Relaxed crystal structures

BP3N6 (P1), relaxed in r2SCAN:
{"group": "P1", "cell": {"a": 5.061, "b": 4.51, "c": 5.022, "alpha": 90.56, "beta": 119.85, "gamma": 89.99}, "sites": [["B", "1a", 0.1746, 0, 0.1754], ["P", "1a", 0.8405, 0.4927, 0.8513], ["P", "1a", 0.4904, 0.4948, 0.182], ["P", "1a", 0.4968, 0.007, 0.8229], ["N", "1a", 0.1655, 0.6561, 0.0914], ["N", "1a", 0.8491, 0.1446, 0.9415], ["N", "1a", 0.2618, 0.0625, 0.4915], ["N", "1a", 0.7494, 0.5686, 0.5139], ["N", "1a", 0.4055, 0.1465, 0.0773], ["N", "1a", 0.5899, 0.648, 0.9383]]}

BP3N6 (P21), relaxed in r2SCAN:
{"group": "P2_1", "cell": {"a": 4.816, "b": 4.518, "c": 8.285, "beta": 89.06}, "sites": [["B", "2a", 0.1861, 0.5, 0.3303], ["P", "2a", 0.682, 0.5224, 0.1585], ["P", "2a", 0.3482, 0, 0.1612], ["P", "2a", 0.321, -0.0042, 0.5032], ["N", "2a", 0.6498, 0.8677, 0.1732], ["N", "2a", 0.3616, 0.367, 0.1895], ["N", "2a", 0.1997, 0.8526, 0.3382], ["N", "2a", 0.3566, 0.3613, 0.4768], ["N", "2a", 0.869, 0.4195, 0.332], ["N", "2a", 0.1859, 0.908, 0.0045]]}

B3P3N8 (Pm), relaxed in r2SCAN:
{"group": "Pm", "cell": {"a": 7.07, "b": 2.679, "c": 7.064, "beta": 119.93}, "sites": [["B", "1a", 0.174, 0, 0.769], ["P", "1a", 0.2118, 0, 0.362], ["P", "1a", 0.5754, 0, 0.8006], ["B", "1b", 0.8233, 0.5, 0.2097], ["P", "1b", 0.777, 0.5, 0.5571], ["B", "1b", 0.4119, 0.5, 0.1287], ["N", "1a", 0.3471, 0, 0.0042], ["N", "1a", 0.9533, 0, 0.262], ["N", "1a", 0.6877, 0, 0.6362], ["N", "1b", 0.6749, 0.5, 0.9461], ["N", "1b", 0.0377, 0.5, 0.6972], ["N", "1b", 0.2935, 0.5, 0.2913], ["N", "1a", 0.3173, 0, 0.6332], ["N", "1b", 0.6668, 0.5, 0.2997]]}

SiPN3 (Pna21), relaxed in r2SCAN:
{"group": "Pna2_1", "cell": {"a": 5.228, "b": 9.128, "c": 4.69}, "sites": [["Si", "4a", 0.1555, 0.1619, 0.28], ["P", "4a", 0.1675, 0.8324, 0.2877], ["N", "4a", 0.1174, 0.2156, 0.6394], ["N", "4a", 0.1335, 0.7859, 0.6241], ["N", "4a", 0.2367, 0.9916, 0.2166]]}
